Relaxed structures from a DFT study of a neutral In atom on Si's site in clean Si(001)-2×1

They can include metastable forms and reference structures, such as a clean host or a free molecule. Learned potentials proposed many of the starting structures, and made any amorphous part.

A slab (H32InSi223, net moment 1 μB), relaxed in r2SCAN+rVV10 with the first 64 atoms held:
256
Lattice="15.3748 0 0 0 15.3748 0 0 0 32.5" pbc="T T F"
H 1.133 1.922 6
H 2.711 1.922 6
H 4.977 1.922 6
H 6.554 1.922 6
H 8.82 1.922 6
H 10.398 1.922 6
H 12.664 1.922 6
H 14.242 1.922 6
H 1.133 5.766 6
H 2.711 5.766 6
H 4.977 5.766 6
H 6.554 5.766 6
H 8.82 5.766 6
H 10.398 5.766 6
H 12.664 5.766 6
H 14.242 5.766 6
H 1.133 9.609 6
H 2.711 9.609 6
H 4.977 9.609 6
H 6.554 9.609 6
H 8.82 9.609 6
H 10.398 9.609 6
H 12.664 9.609 6
H 14.242 9.609 6
H 1.133 13.453 6
H 2.711 13.453 6
H 4.977 13.453 6
H 6.554 13.453 6
H 8.82 13.453 6
H 10.398 13.453 6
H 12.664 13.453 6
H 14.242 13.453 6
Si 0 1.922 6.968
Si 3.844 1.922 6.968
Si 7.687 1.922 6.968
Si 11.531 1.922 6.968
Si 0 5.766 6.968
Si 3.844 5.766 6.968
Si 7.687 5.766 6.968
Si 11.531 5.766 6.968
Si 0 9.609 6.968
Si 3.844 9.609 6.968
Si 7.687 9.609 6.968
Si 11.531 9.609 6.968
Si 0 13.453 6.968
Si 3.844 13.453 6.968
Si 7.687 13.453 6.968
Si 11.531 13.453 6.968
Si 0 0 8.327
Si 3.844 0 8.327
Si 7.687 0 8.327
Si 11.531 0 8.327
Si 0 3.844 8.327
Si 3.844 3.844 8.327
Si 7.687 3.844 8.327
Si 11.531 3.844 8.327
Si 0 7.687 8.327
Si 3.844 7.687 8.327
Si 7.687 7.687 8.327
Si 11.531 7.687 8.327
Si 0 11.531 8.327
Si 3.844 11.531 8.327
Si 7.687 11.531 8.327
Si 11.531 11.531 8.327
Si 5.766 -0.001 9.689
Si 9.608 0 9.682
Si 1.921 3.843 9.681
Si 5.765 3.843 9.689
Si 9.609 3.844 9.682
Si 13.454 3.844 9.688
Si 1.922 7.688 9.681
Si 5.766 7.687 9.689
Si 9.609 7.688 9.682
Si 13.454 7.689 9.688
Si 1.92 11.534 9.679
Si 5.766 11.531 9.689
Si 9.608 11.532 9.682
Si 13.455 11.537 9.685
Si 1.92 15.37 9.677
Si 13.456 15.37 9.685
Si 1.914 1.915 11.028
Si 9.608 1.921 11.038
Si 13.46 1.915 11.041
Si 1.922 5.766 11.037
Si 9.61 5.766 11.038
Si 13.454 5.766 11.05
Si 1.917 9.614 11.031
Si 9.608 9.61 11.038
Si 13.46 9.618 11.041
Si 1.921 13.452 11.04
Si 9.607 13.453 11.04
Si 5.766 1.921 11.051
Si 5.766 5.765 11.051
Si 5.767 9.61 11.052
Si 5.765 13.452 11.053
Si 13.451 13.453 11.054
Si 0.008 1.921 12.403
Si 3.824 1.909 12.387
Si 7.695 1.926 12.408
Si 11.535 1.911 12.386
Si 0.009 5.767 12.405
Si 3.836 5.765 12.403
Si 7.696 5.765 12.405
Si 11.526 5.767 12.402
Si 0.008 9.612 12.403
Si 3.829 9.618 12.392
Si 7.695 9.604 12.41
Si 11.535 9.624 12.387
Si 0.007 13.454 12.406
Si 3.835 13.451 12.407
Si 7.694 13.452 12.409
Si 11.519 13.454 12.408
Si 3.82 3.825 13.74
Si 11.536 3.826 13.738
Si 3.822 7.701 13.748
Si 11.53 7.709 13.738
Si 0.006 0.001 13.767
Si 3.824 -0.001 13.764
Si 7.692 0.002 13.768
Si 11.51 0.003 13.765
Si 0.017 3.843 13.764
Si 7.705 3.848 13.77
Si 0.011 7.691 13.765
Si 7.7 7.681 13.773
Si 0.015 11.533 13.766
Si 3.835 11.529 13.767
Si 7.701 11.528 13.769
Si 11.518 11.531 13.767
Si 5.755 0 15.103
Si 13.442 0.003 15.099
Si 5.745 3.831 15.071
Si 9.644 3.838 15.122
Si 13.458 3.849 15.095
Si 1.921 7.688 15.148
Si 5.746 7.69 15.086
Si 9.637 7.698 15.124
Si 13.448 7.69 15.095
Si 5.769 11.523 15.107
Si 13.455 11.534 15.099
Si 1.915 0.002 15.152
Si 9.599 0.006 15.157
Si 1.927 3.848 15.151
Si 1.925 11.532 15.153
Si 9.609 11.526 15.158
Si 5.755 1.926 16.448
Si 13.447 1.928 16.445
Si 5.644 5.749 16.374
Si 9.737 5.766 16.437
Si 13.451 9.611 16.446
Si 13.447 13.456 16.449
Si 1.918 1.926 16.521
Si 9.599 1.934 16.524
Si 1.909 5.77 16.527
Si 13.48 5.77 16.451
Si 1.923 9.608 16.521
Si 5.768 9.598 16.459
Si 9.601 9.601 16.53
Si 1.92 13.455 16.524
Si 5.761 13.45 16.451
Si 9.6 13.455 16.525
Si 3.876 1.927 17.849
Si 11.56 1.929 17.841
Si 15.33 1.927 17.84
Si 3.854 5.772 17.843
Si 11.606 5.774 17.831
Si 15.343 5.774 17.845
Si 3.881 9.609 17.849
Si 11.566 9.614 17.841
Si 15.336 9.608 17.84
Si 11.561 13.456 17.847
Si 15.331 13.454 17.845
Si 7.635 1.897 17.854
In 7.676 5.788 17.882
Si 7.644 9.637 17.871
Si 3.88 13.455 17.852
Si 7.641 13.455 17.854
Si 3.916 0.006 19.209
Si 11.6 0.009 19.2
Si 15.336 0.005 19.199
Si 11.548 3.85 19.202
Si 15.288 3.85 19.198
Si 3.868 3.85 19.208
Si 3.935 7.692 19.214
Si 11.61 7.695 19.201
Si 15.346 7.693 19.211
Si 3.871 11.531 19.209
Si 7.591 11.55 19.21
Si 11.556 11.533 19.206
Si 15.292 11.527 19.199
Si 7.632 15.363 19.207
Si 7.564 3.695 19.327
Si 7.652 7.834 19.351
Si 1.941 0.005 20.447
Si 9.622 0.021 20.438
Si 1.883 3.847 20.446
Si 1.885 11.531 20.447
Si 9.569 11.538 20.446
Si 9.569 3.851 20.469
Si 1.959 7.697 20.452
Si 9.67 7.752 20.496
Si 5.777 0.01 20.696
Si 13.472 0.006 20.666
Si 5.691 3.826 20.733
Si 13.414 3.856 20.665
Si 5.77 7.735 20.742
Si 13.479 7.696 20.676
Si 5.72 11.533 20.693
Si 13.42 11.524 20.669
Si 1.91 1.926 21.783
Si 9.596 1.909 21.819
Si 1.917 5.77 21.779
Si 9.6 5.793 21.781
Si 1.923 9.617 21.794
Si 9.639 9.661 21.847
Si 1.906 13.456 21.775
Si 9.578 13.474 21.754
Si 5.706 1.918 22.129
Si 13.47 1.932 22.062
Si 5.752 5.778 22.105
Si 13.45 5.773 22.075
Si 5.727 9.637 22.142
Si 13.457 9.613 22.089
Si 5.73 13.455 22.09
Si 13.462 13.452 22.054
Si 11.461 1.864 23.321
Si 0.102 2.042 23.329
Si 7.752 2.08 23.349
Si 0.101 5.668 23.318
Si 7.795 5.701 23.333
Si 3.716 5.869 23.343
Si 11.422 5.882 23.319
Si 0.106 9.729 23.333
Si 0.094 13.35 23.317
Si 7.771 13.348 23.307
Si 11.421 13.486 23.258
Si 3.697 13.557 23.338
Si 3.686 1.798 23.369
Si 3.707 9.522 23.382
Si 11.467 9.494 23.399
Si 7.782 9.748 23.359
Si 0.959 0.004 24.067
Si 8.563 0.026 24.052
Si 2.814 3.843 24.078
Si 10.537 3.869 24.068
Si 0.971 7.696 24.072
Si 8.682 7.725 24.081
Si 2.8 11.54 24.096
Si 10.536 11.486 24.088
Si 10.824 15.355 24.563
Si 0.592 3.858 24.791
Si 8.321 3.886 24.791
Si 3.184 7.681 24.801
Si 10.908 7.67 24.811
Si 0.576 11.548 24.801
Si 8.301 11.564 24.815
Si 3.167 15.357 24.814

A slab (H32InSi223, net moment 1 μB), relaxed in r2SCAN+rVV10 with the first 64 atoms held:
256
Lattice="15.3748 0 0 0 15.3748 0 0 0 32.5" pbc="T T F"
H 1.133 1.922 6
H 2.711 1.922 6
H 4.977 1.922 6
H 6.554 1.922 6
H 8.82 1.922 6
H 10.398 1.922 6
H 12.664 1.922 6
H 14.242 1.922 6
H 1.133 5.766 6
H 2.711 5.766 6
H 4.977 5.766 6
H 6.554 5.766 6
H 8.82 5.766 6
H 10.398 5.766 6
H 12.664 5.766 6
H 14.242 5.766 6
H 1.133 9.609 6
H 2.711 9.609 6
H 4.977 9.609 6
H 6.554 9.609 6
H 8.82 9.609 6
H 10.398 9.609 6
H 12.664 9.609 6
H 14.242 9.609 6
H 1.133 13.453 6
H 2.711 13.453 6
H 4.977 13.453 6
H 6.554 13.453 6
H 8.82 13.453 6
H 10.398 13.453 6
H 12.664 13.453 6
H 14.242 13.453 6
Si 0 1.922 6.968
Si 3.844 1.922 6.968
Si 7.687 1.922 6.968
Si 11.531 1.922 6.968
Si 0 5.766 6.968
Si 3.844 5.766 6.968
Si 7.687 5.766 6.968
Si 11.531 5.766 6.968
Si 0 9.609 6.968
Si 3.844 9.609 6.968
Si 7.687 9.609 6.968
Si 11.531 9.609 6.968
Si 0 13.453 6.968
Si 3.844 13.453 6.968
Si 7.687 13.453 6.968
Si 11.531 13.453 6.968
Si 0 0 8.327
Si 3.844 0 8.327
Si 7.687 0 8.327
Si 11.531 0 8.327
Si 0 3.844 8.327
Si 3.844 3.844 8.327
Si 7.687 3.844 8.327
Si 11.531 3.844 8.327
Si 0 7.687 8.327
Si 3.844 7.687 8.327
Si 7.687 7.687 8.327
Si 11.531 7.687 8.327
Si 0 11.531 8.327
Si 3.844 11.531 8.327
Si 7.687 11.531 8.327
Si 11.531 11.531 8.327
Si 5.766 0 9.69
Si 9.608 -0.001 9.682
Si 1.922 3.843 9.681
Si 5.766 3.843 9.69
Si 9.609 3.843 9.682
Si 13.454 3.842 9.688
Si 1.921 7.688 9.681
Si 5.765 7.688 9.689
Si 9.609 7.687 9.682
Si 13.454 7.687 9.688
Si 1.92 11.536 9.677
Si 5.766 11.532 9.689
Si 9.609 11.531 9.682
Si 13.456 11.535 9.684
Si 1.92 15.372 9.679
Si 13.455 15.369 9.685
Si 1.918 1.917 11.032
Si 9.609 1.921 11.038
Si 13.461 1.913 11.041
Si 1.921 5.765 11.037
Si 9.61 5.765 11.038
Si 13.454 5.764 11.049
Si 1.913 9.616 11.027
Si 9.607 9.61 11.037
Si 13.459 9.616 11.04
Si 1.92 13.453 11.04
Si 9.606 13.453 11.04
Si 5.767 1.921 11.052
Si 5.765 5.765 11.052
Si 5.765 9.611 11.051
Si 5.764 13.453 11.054
Si 13.45 13.452 11.054
Si 0.009 1.917 12.403
Si 3.83 1.915 12.395
Si 7.695 1.925 12.41
Si 11.535 1.907 12.386
Si 0.008 5.762 12.406
Si 3.835 5.766 12.404
Si 7.695 5.764 12.405
Si 11.526 5.764 12.402
Si 0.007 9.608 12.403
Si 3.823 9.623 12.388
Si 7.694 9.605 12.408
Si 11.534 9.62 12.386
Si 0.006 13.45 12.406
Si 3.834 13.456 12.407
Si 7.693 13.453 12.409
Si 11.519 13.452 12.408
Si 11.531 3.822 13.738
Si 3.816 7.707 13.74
Si 11.536 7.706 13.737
Si 3.834 0.002 13.768
Si 7.7 0.002 13.769
Si 11.518 0 13.767
Si 0.011 3.838 13.764
Si 3.821 3.833 13.751
Si 7.7 3.848 13.773
Si 0.016 7.686 13.764
Si 7.704 7.683 13.768
Si 0.004 11.528 13.767
Si 3.822 11.533 13.764
Si 7.691 11.528 13.768
Si 11.509 11.528 13.765
Si 0.014 15.371 13.766
Si 5.768 0.008 15.106
Si 5.749 3.841 15.089
Si 9.638 3.83 15.123
Si 13.449 3.837 15.095
Si 5.744 7.703 15.07
Si 9.643 7.693 15.12
Si 13.457 7.68 15.096
Si 5.753 11.532 15.102
Si 13.441 11.526 15.1
Si 13.455 15.369 15.099
Si 9.609 0.003 15.158
Si 1.92 3.841 15.152
Si 1.925 7.683 15.152
Si 1.913 11.529 15.153
Si 9.598 11.524 15.156
Si 1.924 15.372 15.154
Si 13.45 1.917 16.447
Si 5.637 5.787 16.374
Si 9.736 5.765 16.434
Si 5.751 9.607 16.447
Si 13.445 9.601 16.446
Si 1.92 1.92 16.524
Si 5.765 1.931 16.46
Si 9.6 1.929 16.53
Si 1.906 5.76 16.529
Si 13.479 5.758 16.451
Si 1.914 9.605 16.522
Si 9.599 9.596 16.523
Si 1.916 13.45 16.525
Si 9.6 13.45 16.525
Si 13.445 13.447 16.45
Si 5.758 13.456 16.451
Si 3.878 1.918 17.85
Si 11.565 1.913 17.843
Si 15.333 1.92 17.844
Si 3.851 5.757 17.847
Si 11.606 5.752 17.831
Si 15.34 5.757 17.849
Si 3.872 9.602 17.849
Si 11.559 9.599 17.842
Si 15.327 9.602 17.843
Si 11.56 13.446 17.847
Si 15.328 13.449 17.848
Si 7.643 1.892 17.869
In 7.677 5.74 17.881
Si 7.634 9.634 17.851
Si 3.876 13.448 17.851
Si 7.64 13.45 17.852
Si 15.286 0 19.203
Si 3.931 3.835 19.213
Si 11.607 3.832 19.203
Si 15.34 3.835 19.214
Si 3.861 7.68 19.208
Si 11.546 7.676 19.2
Si 15.283 7.68 19.203
Si 3.912 11.524 19.208
Si 7.631 11.543 19.207
Si 11.6 11.519 19.201
Si 15.331 11.523 19.204
Si 3.867 15.372 19.21
Si 7.589 15.355 19.21
Si 11.554 15.369 19.206
Si 7.649 3.696 19.35
Si 7.555 7.84 19.326
Si 1.878 7.683 20.45
Si 1.939 11.522 20.448
Si 9.622 11.505 20.437
Si 1.881 15.371 20.449
Si 9.567 15.36 20.447
Si 1.955 3.833 20.451
Si 9.666 3.771 20.495
Si 9.567 7.667 20.461
Si 13.414 0.001 20.675
Si 5.767 3.792 20.74
Si 13.474 3.833 20.681
Si 5.684 7.703 20.732
Si 13.408 7.672 20.671
Si 5.775 11.52 20.693
Si 13.469 11.521 20.673
Si 5.718 15.369 20.692
Si 1.92 1.913 21.794
Si 9.634 1.863 21.847
Si 9.594 5.73 21.779
Si 1.913 5.758 21.779
Si 1.91 9.604 21.789
Si 9.593 9.609 21.808
Si 1.903 13.446 21.777
Si 9.577 13.427 21.757
Si 5.726 1.889 22.141
Si 13.449 1.914 22.094
Si 5.748 5.749 22.1
Si 13.442 5.755 22.082
Si 5.706 9.614 22.126
Si 13.457 9.595 22.073
Si 5.731 13.447 22.091
Si 13.45 13.449 22.063
Si 0.102 1.798 23.332
Si 3.714 5.656 23.339
Si 11.411 5.652 23.323
Si 7.787 5.83 23.329
Si 0.099 5.856 23.32
Si 0.099 9.483 23.331
Si 7.754 9.46 23.338
Si 11.442 9.676 23.326
Si 3.697 13.344 23.337
Si 11.409 13.397 23.272
Si 0.089 13.547 23.317
Si 7.772 13.553 23.311
Si 7.779 1.778 23.358
Si 3.706 2.005 23.379
Si 11.456 2.03 23.4
Si 3.691 9.729 23.372
Si 8.591 11.506 24.047
Si 10.532 0.032 24.091
Si 0.976 3.829 24.07
Si 8.671 3.805 24.079
Si 2.824 7.683 24.08
Si 10.519 7.668 24.069
Si 0.96 11.52 24.069
Si 2.801 15.362 24.094
Si 10.838 11.544 24.623
Si 3.19 3.845 24.802
Si 10.894 3.858 24.808
Si 0.599 7.667 24.788
Si 8.299 7.651 24.785
Si 3.169 11.545 24.815
Si 8.296 15.339 24.817
Si 0.577 15.352 24.794

A slab (H32InSi223, net moment 1 μB), relaxed in r2SCAN+rVV10 with the first 64 atoms held:
256
Lattice="15.3748 0 0 0 15.3748 0 0 0 32.5" pbc="T T F"
H 1.133 1.922 6
H 2.711 1.922 6
H 4.977 1.922 6
H 6.554 1.922 6
H 8.82 1.922 6
H 10.398 1.922 6
H 12.664 1.922 6
H 14.242 1.922 6
H 1.133 5.766 6
H 2.711 5.766 6
H 4.977 5.766 6
H 6.554 5.766 6
H 8.82 5.766 6
H 10.398 5.766 6
H 12.664 5.766 6
H 14.242 5.766 6
H 1.133 9.609 6
H 2.711 9.609 6
H 4.977 9.609 6
H 6.554 9.609 6
H 8.82 9.609 6
H 10.398 9.609 6
H 12.664 9.609 6
H 14.242 9.609 6
H 1.133 13.453 6
H 2.711 13.453 6
H 4.977 13.453 6
H 6.554 13.453 6
H 8.82 13.453 6
H 10.398 13.453 6
H 12.664 13.453 6
H 14.242 13.453 6
Si 0 1.922 6.968
Si 3.844 1.922 6.968
Si 7.687 1.922 6.968
Si 11.531 1.922 6.968
Si 0 5.766 6.968
Si 3.844 5.766 6.968
Si 7.687 5.766 6.968
Si 11.531 5.766 6.968
Si 0 9.609 6.968
Si 3.844 9.609 6.968
Si 7.687 9.609 6.968
Si 11.531 9.609 6.968
Si 0 13.453 6.968
Si 3.844 13.453 6.968
Si 7.687 13.453 6.968
Si 11.531 13.453 6.968
Si 0 0 8.327
Si 3.844 0 8.327
Si 7.687 0 8.327
Si 11.531 0 8.327
Si 0 3.844 8.327
Si 3.844 3.844 8.327
Si 7.687 3.844 8.327
Si 11.531 3.844 8.327
Si 0 7.687 8.327
Si 3.844 7.687 8.327
Si 7.687 7.687 8.327
Si 11.531 7.687 8.327
Si 0 11.531 8.327
Si 3.844 11.531 8.327
Si 7.687 11.531 8.327
Si 11.531 11.531 8.327
Si 1.922 0.004 9.683
Si 5.765 0.003 9.691
Si 13.454 0.002 9.691
Si 1.923 3.848 9.683
Si 5.755 3.832 9.674
Si 9.62 3.83 9.669
Si 13.453 3.848 9.692
Si 1.922 7.69 9.684
Si 5.767 7.688 9.692
Si 9.606 7.684 9.688
Si 13.452 7.689 9.693
Si 1.922 11.535 9.683
Si 5.754 11.55 9.674
Si 9.615 11.538 9.677
Si 13.452 11.531 9.693
Si 9.611 15.372 9.683
Si 1.927 1.926 11.04
Si 9.615 1.918 11.042
Si 5.758 5.741 11.027
Si 9.621 5.739 11.02
Si 1.925 5.769 11.043
Si 1.919 9.614 11.041
Si 5.749 9.636 11.026
Si 9.613 9.619 11.035
Si 1.925 13.457 11.04
Si 9.613 13.453 11.046
Si 5.773 1.923 11.057
Si 13.458 1.924 11.054
Si 13.451 5.768 11.06
Si 13.447 9.61 11.06
Si 5.771 13.458 11.058
Si 13.457 13.455 11.055
Si 7.69 5.643 12.323
Si 7.669 9.751 12.331
Si 0.014 1.927 12.408
Si 3.842 1.927 12.408
Si 7.703 1.901 12.413
Si 11.53 1.925 12.41
Si 0.011 5.771 12.41
Si 3.844 5.77 12.407
Si 11.519 5.772 12.417
Si 0.006 9.614 12.411
Si 3.833 9.621 12.407
Si 11.517 9.608 12.422
Si 0.013 13.458 12.409
Si 3.839 13.462 12.408
Si 7.7 13.479 12.416
Si 11.529 13.457 12.411
Si 0.025 0.005 13.77
Si 3.844 0.008 13.772
Si 7.716 0.004 13.779
Si 11.533 0.004 13.772
Si 0.018 3.849 13.771
Si 7.712 3.812 13.76
Si 11.526 3.847 13.771
Si 3.836 3.85 13.769
Si 0.025 7.693 13.772
Si 3.806 7.696 13.769
In 7.75 7.679 13.788
Si 11.563 7.689 13.792
Si 0.015 11.536 13.772
Si 3.832 11.541 13.77
Si 11.523 11.536 13.773
Si 7.705 11.571 13.772
Si 5.78 0.012 15.107
Si 13.469 0.007 15.107
Si 5.774 3.855 15.095
Si 13.459 3.85 15.107
Si 13.487 7.693 15.111
Si 5.765 11.547 15.105
Si 13.456 11.538 15.109
Si 1.936 0.009 15.158
Si 9.628 0.007 15.163
Si 1.928 3.851 15.157
Si 9.618 3.857 15.158
Si 1.913 7.698 15.16
Si 5.627 7.718 15.202
Si 1.924 11.542 15.159
Si 9.617 11.531 15.163
Si 9.761 7.696 15.286
Si 1.934 1.93 16.531
Si 5.779 1.936 16.454
Si 9.63 1.933 16.531
Si 13.468 1.929 16.457
Si 1.941 5.772 16.53
Si 5.778 5.764 16.467
Si 13.474 5.77 16.461
Si 1.936 9.622 16.533
Si 5.761 9.644 16.486
Si 13.469 9.618 16.461
Si 1.932 13.463 16.532
Si 5.776 13.465 16.458
Si 9.628 13.457 16.532
Si 13.466 13.46 16.457
Si 9.673 5.753 16.574
Si 9.667 9.635 16.576
Si 7.665 1.935 17.849
Si 7.676 5.78 17.849
Si 3.896 1.932 17.853
Si 11.589 1.93 17.86
Si 15.35 1.932 17.856
Si 11.615 5.748 17.893
Si 3.893 5.764 17.868
Si 15.355 5.772 17.857
Si 3.881 9.643 17.882
Si 7.671 9.619 17.853
Si 11.61 9.643 17.895
Si 15.351 9.623 17.858
Si 3.893 13.467 17.856
Si 7.664 13.463 17.851
Si 11.588 13.462 17.861
Si 15.348 13.464 17.857
Si 3.891 0.013 19.217
Si 7.622 0.011 19.208
Si 11.584 0.009 19.219
Si 15.305 0.01 19.215
Si 3.943 3.844 19.225
Si 11.657 3.834 19.242
Si 7.678 3.856 19.21
Si 15.361 3.85 19.222
Si 3.9 7.699 19.212
Si 7.628 7.698 19.211
Si 11.595 7.696 19.223
Si 15.311 7.697 19.213
Si 7.676 11.541 19.213
Si 15.359 11.545 19.222
Si 3.936 11.559 19.233
Si 11.655 11.558 19.243
Si 1.911 7.698 20.449
Si 1.904 0.012 20.454
Si 9.594 0.011 20.45
Si 1.969 3.851 20.462
Si 9.665 3.852 20.451
Si 9.601 7.696 20.451
Si 9.663 11.544 20.453
Si 1.964 11.551 20.468
Si 5.755 0.012 20.686
Si 13.442 0.011 20.699
Si 13.517 3.845 20.715
Si 5.821 3.854 20.687
Si 5.758 7.699 20.687
Si 13.448 7.697 20.7
Si 5.818 11.547 20.69
Si 13.515 11.553 20.715
Si 1.941 1.928 21.794
Si 9.627 1.932 21.786
Si 1.946 5.779 21.787
Si 9.631 5.774 21.784
Si 1.946 9.618 21.786
Si 9.63 9.62 21.783
Si 1.937 13.473 21.799
Si 9.626 13.465 21.786
Si 5.791 1.933 22.091
Si 13.48 1.925 22.114
Si 5.79 5.777 22.088
Si 13.48 5.776 22.106
Si 5.789 9.621 22.088
Si 13.48 9.62 22.105
Si 5.79 13.467 22.092
Si 13.481 13.473 22.114
Si 7.82 1.826 23.335
Si 3.76 2.041 23.331
Si 11.437 2.042 23.336
Si 3.759 5.673 23.331
Si 11.44 5.67 23.333
Si 0.139 5.889 23.341
Si 7.82 5.883 23.331
Si 0.14 9.512 23.339
Si 7.82 9.515 23.329
Si 3.758 9.727 23.33
Si 11.44 9.727 23.333
Si 3.759 13.362 23.333
Si 11.437 13.361 23.335
Si 7.819 13.575 23.337
Si 0.137 1.826 23.351
Si 0.134 13.579 23.356
Si 2.884 0.015 24.077
Si 10.552 0.014 24.072
Si 1.027 3.859 24.071
Si 8.698 3.856 24.073
Si 2.882 7.7 24.076
Si 10.551 7.699 24.064
Si 1.023 11.544 24.071
Si 8.696 11.544 24.071
Si 0.667 0.017 24.806
Si 8.333 0.013 24.797
Si 3.247 3.857 24.787
Si 10.919 3.857 24.793
Si 0.662 7.701 24.8
Si 8.331 7.7 24.787
Si 3.243 11.543 24.784
Si 10.918 11.543 24.786
